Relaxed surfaces of Ba2Bi2O5 (P21/c)

Miller indices refer to the conventional cell with roughly a = 7.4 Å, b = 7.6 Å, c = 6.1 Å, beta = 100.1°. A slab's termination, or an adsorbate's site, needn't be the most stable one. Unless it was free, the lattice is the bulk crystal's, which may come from another functional.

A (010) slab (8 Ba, 8 Bi and 20 O atoms), relaxed in r2SCAN:
36
Lattice="6.167 0 0 -1.3385 7.2929 0 0 0 31.1677" pbc="T T F"
O 5.521 2.58 8.415
Bi 4.428 0.988 8.959
Ba 4.217 4.669 9.295
O 0.644 5.077 9.353
O 5.891 0.046 10.138
O 3.58 2.204 10.443
Ba 1.001 2.686 10.474
Bi 0.627 6.309 10.95
O 2.405 5.087 11.671
O -0.673 4.947 11.939
Bi 3.658 6.317 12.824
Ba 3.991 2.609 13.044
O 1.175 2.265 13.053
O 1.8 7.27 13.697
Ba 0.882 4.558 14.301
O 3.666 4.901 14.336
Bi 1.277 0.914 14.612
O 5.551 2.212 15.431
O 2.467 2.212 15.737
Bi 4.36 0.914 16.556
O 0.582 4.901 16.832
Ba 3.965 4.558 16.867
O -1.283 7.27 17.471
O 4.259 2.265 18.115
Ba 0.907 2.609 18.123
Bi 0.575 6.317 18.344
O 2.411 4.947 19.229
O -0.678 5.087 19.497
Bi 3.71 6.309 20.217
O 0.496 2.204 20.725
Ba 4.084 2.686 20.694
O 2.808 0.046 21.029
O 3.728 5.077 21.815
Ba 1.134 4.669 21.873
Bi 1.345 0.988 22.209
O 2.438 2.58 22.752

A (100) slab (12 Ba, 12 Bi and 30 O atoms), relaxed in r2SCAN with the first 24 atoms held:
54
Lattice="6.167 0 0 0 7.5428 0 0 0 37.6788" pbc="T T F"
Bi 3.584 4.676 14.25
Bi 0.501 6.638 14.25
O 4.829 0 15.193
O 1.745 3.771 15.193
Bi 2.989 0.905 16.136
Bi 6.073 2.867 16.136
O 1.091 1.745 17.446
O 4.174 2.027 17.446
O 5.992 4.43 17.481
O 2.908 6.884 17.481
Ba 2.638 4.344 17.865
Ba 5.721 6.97 17.865
Ba 2.597 0.573 19.814
Ba 5.681 3.199 19.814
O 5.41 0.659 20.197
O 2.327 3.112 20.197
O 4.144 5.516 20.233
O 1.061 5.798 20.233
Bi 2.246 4.676 21.543
Bi 5.329 6.638 21.543
O 3.49 0 22.486
O 0.407 3.771 22.486
Bi 1.651 0.905 23.429
Bi 4.734 2.867 23.429
O 3.372 3.295 8.328
Bi 1.344 2.97 8.734
Bi 4.196 1.173 8.896
O 2.31 1.471 9.969
O 5.507 2.091 10.23
O 1.289 4.446 10.164
O 4.371 6.989 10.194
Ba 4.059 4.48 10.532
Ba 0.842 6.951 10.662
Ba 3.946 0.595 12.522
Ba 0.85 3.209 12.483
O 0.606 0.679 12.927
O 3.631 3.146 12.865
O 5.503 5.531 12.917
O 2.401 5.835 12.964
O 2.834 2.064 24.714
O 5.899 1.76 24.762
O 4.629 4.451 24.752
O 1.604 6.917 24.814
Ba 1.289 4.367 25.157
Ba 4.385 6.981 25.195
Ba 4.393 3.179 27.017
Ba 1.176 0.709 27.146
O 5.895 5.863 27.449
O 3.946 0.674 27.515
O 0.864 3.218 27.485
O 2.925 5.243 27.71
Bi 1.039 4.945 28.783
Bi 3.892 6.741 28.945
O 1.863 7.066 29.35

A (100) slab (8 Ba, 8 Bi and 20 O atoms), relaxed in r2SCAN+rVV10:
36
Lattice="6.0411 0 0 0 7.5573 0 0 0 30.2287" pbc="T T F"
O 0.307 0.495 8.283
Bi 4.313 0.815 8.692
Bi 1.097 2.621 8.877
O 5.298 2.259 9.98
O 4.239 6.865 10.087
O 2.419 1.723 10.214
O 1.225 4.342 10.178
Ba 0.992 6.851 10.46
Ba 3.897 4.375 10.666
Ba 3.874 0.575 12.407
Ba 0.873 3.182 12.502
O 0.651 0.627 12.781
O 5.396 5.522 12.853
O 2.417 5.75 12.874
O 3.743 3.09 12.951
Bi 0.555 6.643 14.145
Bi 3.593 4.697 14.251
O 4.757 0.002 15.084
O 1.753 3.78 15.145
Bi 2.917 0.918 15.977
Bi 5.955 2.864 16.084
O 2.767 6.868 17.278
O 1.113 1.744 17.376
O 4.092 1.971 17.355
O 5.858 4.405 17.447
Ba 5.636 6.96 17.727
Ba 2.635 4.354 17.822
Ba 2.612 0.596 19.563
Ba 5.517 3.073 19.768
O 4.09 5.502 20.015
O 5.284 0.564 20.05
O 2.27 3.087 20.142
O 1.212 6.038 20.249
Bi 5.412 6.4 21.352
Bi 2.197 4.594 21.536
O 0.162 4.274 21.946

A (100) slab (8 Ba, 8 Bi and 20 O atoms), relaxed in r2SCAN+rVV10:
36
Lattice="6.0411 0 0 0 7.5573 0 0 0 28.2991" pbc="T T F"
Ba 3.819 0.441 8.008
Ba 0.798 3.338 8.008
O 0.492 0.782 8.243
O 3.512 2.996 8.243
O 5.32 5.533 8.363
O 2.3 5.803 8.363
Bi 3.559 4.623 9.545
Bi 0.538 6.713 9.545
O 1.509 3.882 10.492
O 4.53 7.454 10.492
Bi 2.846 0.924 11.503
Bi 5.866 2.854 11.503
O 5.49 4.446 12.745
O 2.469 6.89 12.745
O 4.105 1.794 12.917
O 1.085 1.984 12.917
Ba 2.652 4.368 13.176
Ba 5.673 6.968 13.176
Ba 2.581 0.589 15.123
Ba 5.601 3.189 15.123
O 1.128 5.573 15.382
O 4.149 5.763 15.382
O 5.785 0.667 15.555
O 2.764 3.111 15.555
Bi 2.388 4.703 16.796
Bi 5.408 6.633 16.796
O 3.724 0.103 17.807
O 0.704 3.676 17.807
Bi 1.675 0.844 18.754
Bi 4.695 2.935 18.754
O 5.954 1.754 19.936
O 2.934 2.025 19.936
O 4.741 4.561 20.056
O 1.721 6.775 20.056
Ba 1.414 4.22 20.291
Ba 4.435 7.116 20.291

A (010) slab (8 Ba, 8 Bi and 20 O atoms), relaxed in r2SCAN+rVV10:
36
Lattice="6.0411 0 0 -1.2761 7.2143 0 0 0 31.0759" pbc="T T F"
O 5.414 2.551 8.33
Bi 4.313 0.969 8.876
Ba 4.105 4.618 9.23
O 0.764 5.018 9.273
O 5.774 0.003 10.044
O 3.537 2.168 10.407
Ba 0.961 2.644 10.442
Bi 0.678 6.245 10.873
O 2.393 4.984 11.672
O -0.636 4.88 11.832
Bi 3.662 6.265 12.741
O 0.991 2.207 12.99
Ba 3.953 2.592 13.003
O 1.786 7.21 13.633
Ba 0.894 4.524 14.259
O 3.736 4.899 14.294
Bi 1.218 0.904 14.575
O 5.453 2.259 15.482
O 2.432 2.259 15.594
Bi 4.239 0.904 16.501
Ba 3.915 4.524 16.817
O 0.716 4.899 16.782
O -1.235 7.21 17.443
O 4.012 2.207 18.086
Ba 0.933 2.592 18.073
Bi 0.642 6.265 18.335
O 2.385 4.88 19.243
O -0.627 4.984 19.404
Bi 3.699 6.245 20.203
Ba 3.982 2.644 20.634
O 0.516 2.168 20.668
O 2.754 0.003 21.032
Ba 1.084 4.618 21.846
O 3.785 5.018 21.802
Bi 1.292 0.969 22.2
O 2.394 2.551 22.746

A (100) slab (12 Ba, 12 Bi and 30 O atoms), relaxed in r2SCAN+rVV10 with the first 24 atoms held:
54
Lattice="6.0411 0 0 0 7.5573 0 0 0 37.443" pbc="T T F"
Bi 3.583 4.703 14.19
Bi 0.562 6.633 14.19
O 4.765 0 15.114
O 1.744 3.779 15.114
Bi 2.927 0.924 16.039
Bi 5.947 2.854 16.039
O 5.791 4.444 17.344
O 2.771 6.892 17.344
O 1.112 1.809 17.389
O 4.133 1.97 17.389
Ba 2.643 4.362 17.757
Ba 5.664 6.974 17.757
Ba 2.59 0.583 19.686
Ba 5.611 3.195 19.686
O 5.483 0.665 20.099
O 2.463 3.114 20.099
O 4.121 5.587 20.054
O 1.101 5.749 20.054
Bi 2.307 4.703 21.404
Bi 5.327 6.633 21.404
O 3.489 0 22.329
O 0.468 3.779 22.329
Bi 1.651 0.924 23.253
Bi 4.671 2.854 23.253
O 0.295 0.477 8.291
Bi 4.302 0.799 8.7
Bi 1.085 2.605 8.863
O 5.288 2.251 9.975
O 1.209 4.343 10.148
O 4.231 6.866 10.109
O 2.402 1.721 10.211
Ba 0.978 6.849 10.492
Ba 3.876 4.368 10.618
Ba 3.873 0.573 12.432
Ba 0.858 3.178 12.476
O 0.663 0.631 12.836
O 2.398 5.754 12.833
O 3.741 3.098 12.896
O 5.403 5.538 12.868
O 1.492 6.876 24.547
O 5.872 1.759 24.575
O 2.835 1.975 24.61
O 4.57 4.409 24.607
Ba 1.361 4.351 25.011
Ba 4.375 6.956 24.967
Ba 1.357 0.589 26.825
Ba 4.256 3.07 26.951
O 2.831 5.5 27.232
O 4.024 0.564 27.295
O 1.002 3.088 27.334
O 5.986 6.03 27.468
Bi 4.149 6.384 28.58
Bi 0.931 4.578 28.743
O 4.938 4.255 29.152
